Relaxed point defects in BeZnSn2As4 (I-4)

Each is one defect in a periodic cell, named by the atoms that it adds and removes. Nearby atoms may have rearranged, and its site needn't be the most stable one. Unless it was free, the lattice is the bulk crystal's, which may come from another functional.

Co in place of one Sn atom (As24Be6CoSn11Zn6, charge -1, atomic moments summing to 1.8 μB), loosely relaxed in r2SCAN:
48
Lattice="2.8652 -8.5957 -5.777 2.8652 8.5957 -5.777 8.5957 -2.8652 5.777" pbc="T T T"
Zn 5.79 -2.963 -8.669
Sn 8.595 -0.018 -8.676
As 4.234 -4.113 -7.152
As 4.219 1.643 -7.167
As 7.233 -1.645 -7.143
Sn 5.776 -5.782 -5.81
Be 2.878 -2.861 -5.798
Be 8.609 -2.911 -5.83
Be 2.886 2.863 -5.765
Be 8.578 2.859 -5.773
Be 2.874 8.566 -5.79
Sn 5.756 0.059 -5.723
Sn 5.713 5.668 -5.724
As 4.085 -7.258 -4.406
As 13.128 -4.271 -4.402
As 7.372 -4.217 -4.405
As 4.084 -1.5 -4.399
As 9.785 -1.511 -4.416
As 7.239 1.719 -4.286
As 4.24 4.003 -4.286
Zn 2.873 -5.734 -2.902
Zn 8.59 -5.74 -2.899
Sn 5.727 -2.861 -2.9
Sn 11.472 -2.874 -2.901
Zn 8.552 0.075 -2.899
Co 5.745 2.864 -2.881
Zn 8.534 5.682 -2.866
Zn 2.934 0.035 -2.84
As 4.509 1.374 -1.51
As 6.974 4.354 -1.513
As 10.081 -10.273 -1.379
As 7.074 -6.957 -1.375
As 4.381 -4.513 -1.388
As 10.099 -4.512 -1.389
As 1.397 -1.231 -1.364
As 7.082 -1.209 -1.391
As 10.111 1.225 -1.37
Be 5.691 0.03 -0.053
Sn 8.597 -8.597 0
Sn 8.597 -2.855 0.007
Sn 8.55 2.884 -0.036
As 10.247 -7.071 1.379
As 6.949 -4.38 1.381
As 4.516 -1.358 1.371
As 10.253 -1.357 1.395
As 6.935 1.332 1.369
Sn 8.605 -5.716 2.896
Sn 8.579 -0.014 2.888

Co in place of one Sn atom (As24Be6CoSn11Zn6, charge +1), relaxed in r2SCAN:
48
Lattice="2.8652 -8.5957 -5.777 2.8652 8.5957 -5.777 8.5957 -2.8652 5.777" pbc="T T T"
Sn 8.594 -0.004 -8.662
Zn 5.737 -2.913 -8.634
As 4.211 -4.119 -7.159
As 7.22 -1.635 -7.143
As 4.249 1.643 -7.149
Sn 5.778 -5.741 -5.821
Be 8.562 -2.908 -5.817
Sn 11.454 0.004 -5.756
Be 2.876 8.571 -5.788
Sn 5.737 0.031 -5.698
Be 2.922 2.843 -5.719
Be 8.573 2.883 -5.718
Sn 5.761 5.696 -5.707
As 4.108 -7.255 -4.423
As 13.119 -4.265 -4.418
As 7.373 -4.226 -4.392
As 4.093 -1.53 -4.378
As 9.792 -1.543 -4.429
As 7.226 1.671 -4.178
As 4.279 4.052 -4.186
Zn 2.901 -5.741 -2.895
Zn 8.567 -5.741 -2.867
Sn 5.735 -2.878 -2.872
Sn 11.474 -2.88 -2.873
Zn 2.924 0.013 -2.885
Zn 8.629 0.008 -2.853
Co 5.766 2.866 -2.888
Zn 8.551 5.712 -2.911
As 4.586 1.415 -1.576
As 6.932 4.328 -1.561
As 10.052 -10.284 -1.359
As 10.112 -4.534 -1.382
As 7.123 -1.239 -1.383
As 10.164 1.221 -1.351
As 7.047 -6.954 -1.333
As 4.385 -4.526 -1.349
As 1.428 -1.216 -1.335
Be 5.78 0.032 -0.069
Be 11.462 -5.748 -0.005
Sn 8.623 -2.882 0.017
Sn 8.563 2.841 -0.029
As 10.26 -7.089 1.399
As 6.971 -4.382 1.414
As 10.259 -1.358 1.41
As 4.536 -1.306 1.365
As 6.933 1.337 1.386
Sn 8.641 -5.714 2.906
Sn 8.569 -0.037 2.893

Co in place of one Sn atom (As24Be6CoSn11Zn6, charge +3), relaxed in r2SCAN:
48
Lattice="2.8652 -8.5957 -5.777 2.8652 8.5957 -5.777 8.5957 -2.8652 5.777" pbc="T T T"
Zn 5.752 -2.827 -8.58
Sn 8.56 -0.004 -8.566
Zn 5.751 2.805 -8.625
As 4.247 -4.09 -7.121
As 7.092 -1.476 -6.9
As 4.42 1.486 -6.905
Co 5.747 -0.003 -5.784
Be 8.591 2.794 -5.797
Sn 5.739 -5.747 -5.74
Be 8.601 -2.877 -5.742
Be 2.892 2.856 -5.745
Sn 5.73 5.723 -5.738
As 4.288 -1.314 -4.685
As 7.171 1.345 -4.646
As 4.096 -7.286 -4.378
As 7.377 -4.203 -4.385
As 13.136 -4.226 -4.395
As 9.875 -1.527 -4.411
As 4.073 4.224 -4.369
Zn 8.628 -5.747 -2.892
Sn 5.719 -2.809 -2.896
Zn 2.904 0.017 -2.913
Zn 8.566 -0.039 -2.916
Sn 5.73 2.803 -2.903
Sn 11.456 2.842 -2.868
Zn 8.59 5.718 -2.872
Sn 11.531 -2.854 -2.812
As 10.119 -10.271 -1.392
As 7.145 -6.941 -1.374
As 4.357 -4.5 -1.4
As 10.089 -4.511 -1.368
As 1.415 -1.236 -1.437
As 7.064 -1.202 -1.355
As 4.361 1.191 -1.371
As 10.096 1.163 -1.407
As 7.078 4.492 -1.411
Sn 8.662 -8.588 0.023
Be 11.464 -5.716 -0.014
Sn 8.541 -2.895 0.012
Be 0.045 -0.023 0
Be 5.696 -0.001 0.035
Sn 8.615 2.857 0.009
As 10.307 -7.082 1.43
As 6.896 -4.441 1.396
As 4.486 -1.356 1.429
As 10.233 -1.38 1.357
As 6.962 1.337 1.371
Sn 8.615 -0.011 2.918

Co in place of one Sn atom (As24Be6CoSn11Zn6, charge -3, atomic moments summing to 1.9 μB), loosely relaxed in r2SCAN:
48
Lattice="2.8652 -8.5957 -5.777 2.8652 8.5957 -5.777 8.5957 -2.8652 5.777" pbc="T T T"
Zn 5.824 -2.806 -8.572
Sn 8.516 -0.1 -8.575
Zn 5.658 2.799 -8.577
As 4.223 -4.089 -7.154
As 7.066 -1.495 -6.931
As 4.399 1.499 -6.939
Sn 5.734 -5.755 -5.771
Be 2.86 -2.864 -5.76
Be 8.527 -2.85 -5.83
Be 8.593 2.835 -5.778
Be 2.934 2.853 -5.831
Sn 5.746 5.715 -5.763
Be 2.875 8.585 -5.767
Sn 11.429 -0.012 -5.746
Co 5.721 -0.014 -5.636
As 4.152 -1.438 -4.559
As 7.289 1.43 -4.584
As 4.082 -7.26 -4.358
As 7.365 -4.215 -4.387
As 9.795 -1.567 -4.387
As 4.077 4.228 -4.366
As 13.118 -4.204 -4.339
Sn 5.647 -2.818 -2.96
Zn 2.91 -0.059 -2.975
Zn 8.554 0.065 -3.002
Sn 5.812 2.822 -2.979
Zn 8.596 -5.743 -2.898
Sn 11.531 -2.759 -2.795
As 10.101 -10.248 -1.371
As 7.079 -6.966 -1.404
As 4.391 -4.515 -1.387
As 10.117 -4.514 -1.403
As 1.38 -1.212 -1.384
As 7.097 -1.214 -1.438
As 4.382 1.221 -1.428
As 10.095 1.211 -1.399
As 7.064 4.516 -1.39
Be 5.738 -0.005 -0.058
Sn 8.6 -2.855 -0.024
Sn 8.617 2.9 0.002
As 10.253 -7.098 1.398
As 6.95 -4.385 1.367
As 4.514 -1.322 1.379
As 10.26 -1.33 1.36
As 6.955 1.343 1.36
Sn 8.602 -5.729 2.887
Zn 5.727 -2.868 2.874
Sn 8.604 -0.01 2.884

Co in place of one Sn atom (As24Be6CoSn11Zn6, charge -2, atomic moments summing to 2.6 μB), loosely relaxed in r2SCAN:
48
Lattice="2.8652 -8.5957 -5.777 2.8652 8.5957 -5.777 8.5957 -2.8652 5.777" pbc="T T T"
Zn 5.802 -2.822 -8.589
Sn 8.544 -0.056 -8.602
Zn 5.681 2.82 -8.595
As 4.225 -4.087 -7.143
As 7.135 -1.527 -6.992
As 4.337 1.54 -6.994
Sn 5.742 -5.745 -5.764
Be 8.561 -2.859 -5.811
Be 2.884 -2.836 -5.752
Co 5.733 0.001 -5.779
Sn 11.452 -0.001 -5.753
Be 8.575 2.816 -5.77
Be 2.9 2.855 -5.807
Sn 5.733 5.712 -5.767
As 4.204 -1.4 -4.551
As 7.256 1.407 -4.545
As 4.083 -7.252 -4.368
As 7.373 -4.209 -4.382
As 13.12 -4.211 -4.357
As 9.816 -1.543 -4.383
As 4.071 4.22 -4.365
Zn 2.911 -0.055 -2.971
Zn 8.551 0.05 -2.968
Sn 5.778 2.814 -2.952
Zn 8.598 -5.737 -2.893
Sn 5.669 -2.815 -2.948
Sn 11.461 2.862 -2.883
Zn 8.593 5.722 -2.896
Sn 11.515 -2.8 -2.819
As 10.101 -10.246 -1.373
As 7.091 -6.96 -1.389
As 4.39 -4.507 -1.387
As 10.111 -4.517 -1.39
As 1.383 -1.217 -1.394
As 7.086 -1.219 -1.411
As 4.368 1.212 -1.409
As 10.09 1.207 -1.393
As 7.068 4.503 -1.393
Sn 8.587 -2.867 -0.016
Be 0.015 -0.008 -0.001
Be 5.727 -0.006 -0.032
Sn 8.609 2.886 0.006
As 10.258 -7.085 1.402
As 6.942 -4.397 1.375
As 4.5 -1.341 1.394
As 10.239 -1.344 1.373
As 6.95 1.345 1.374
Sn 8.6 -0.001 2.893

Co in place of one Sn atom (As24Be6CoSn11Zn6, atomic moments summing to 1.1 μB), loosely relaxed in r2SCAN:
48
Lattice="2.8652 -8.5957 -5.777 2.8652 8.5957 -5.777 8.5957 -2.8652 5.777" pbc="T T T"
Zn 5.77 -2.952 -8.671
Sn 8.586 -0.021 -8.678
As 4.228 -4.125 -7.158
As 7.219 -1.646 -7.155
As 4.226 1.645 -7.176
Sn 5.777 -5.759 -5.796
Be 2.881 -2.865 -5.795
Be 8.566 -2.908 -5.815
Sn 11.44 0.002 -5.773
Be 2.902 2.862 -5.766
Be 8.564 2.865 -5.778
Sn 5.746 0.047 -5.741
Sn 5.728 5.698 -5.748
As 4.084 -7.265 -4.423
As 13.118 -4.271 -4.422
As 7.367 -4.218 -4.385
As 4.097 -1.496 -4.391
As 9.769 -1.519 -4.423
As 7.219 1.704 -4.284
As 4.279 4.04 -4.284
Zn 2.88 -5.736 -2.913
Zn 8.585 -5.734 -2.879
Sn 5.735 -2.851 -2.886
Sn 11.466 -2.873 -2.899
Zn 2.959 0.066 -2.874
Zn 8.557 0.065 -2.889
Co 5.739 2.855 -2.9
Zn 8.51 5.65 -2.893
As 4.59 1.413 -1.48
As 6.905 4.314 -1.5
As 10.036 -10.297 -1.37
As 7.055 -6.956 -1.375
As 4.376 -4.508 -1.392
As 10.11 -4.516 -1.384
As 1.421 -1.196 -1.376
As 7.106 -1.217 -1.373
As 10.13 1.235 -1.38
Sn 8.616 -2.864 0.014
Be 5.736 0.02 -0.028
Sn 8.546 2.849 -0.025
Be 11.462 5.698 -0.027
As 10.249 -7.078 1.371
As 6.953 -4.388 1.38
As 4.519 -1.355 1.373
As 10.259 -1.337 1.401
As 6.933 1.333 1.396
Sn 8.624 -5.704 2.884
Sn 8.564 -0.037 2.899

Co in place of one Sn atom (As24Be6CoSn11Zn6, charge +2, atomic moments summing to 0.7 μB), relaxed in r2SCAN:
48
Lattice="2.8652 -8.5957 -5.777 2.8652 8.5957 -5.777 8.5957 -2.8652 5.777" pbc="T T T"
Zn 5.744 -2.81 -8.596
Sn 8.554 0 -8.59
Zn 5.74 2.817 -8.632
As 4.244 -4.086 -7.138
As 7.084 -1.463 -6.913
As 4.411 1.495 -6.91
Sn 5.736 -5.742 -5.756
Co 5.741 0.008 -5.783
Be 8.574 2.814 -5.824
Sn 5.728 5.735 -5.754
Be 8.591 -2.873 -5.742
Be 2.876 2.865 -5.744
As 4.273 -1.313 -4.667
As 7.185 1.348 -4.633
As 4.087 -7.267 -4.385
As 7.371 -4.208 -4.392
As 13.132 -4.211 -4.401
As 9.868 -1.524 -4.405
As 4.07 4.238 -4.37
Zn 8.608 -5.748 -2.904
Sn 5.706 -2.806 -2.929
Zn 2.893 0.019 -2.94
Zn 8.563 -0.033 -2.929
Sn 5.727 2.814 -2.923
Sn 11.45 2.854 -2.887
Zn 8.586 5.731 -2.885
Sn 11.527 -2.848 -2.817
As 10.112 -10.254 -1.391
As 7.125 -6.944 -1.372
As 4.357 -4.49 -1.403
As 10.088 -4.512 -1.381
As 1.403 -1.229 -1.437
As 7.066 -1.212 -1.379
As 4.357 1.2 -1.392
As 10.089 1.18 -1.413
As 7.067 4.505 -1.418
Sn 8.643 -8.584 0.014
Be 11.465 -5.715 -0.031
Sn 8.539 -2.9 -0.002
Be 0.037 -0.005 -0.025
Be 5.702 -0.002 0.004
Sn 8.602 2.871 0.011
As 10.216 -1.37 1.349
As 10.292 -7.077 1.424
As 6.886 -4.43 1.391
As 4.482 -1.344 1.419
As 6.951 1.343 1.363
Sn 8.602 0.001 2.9
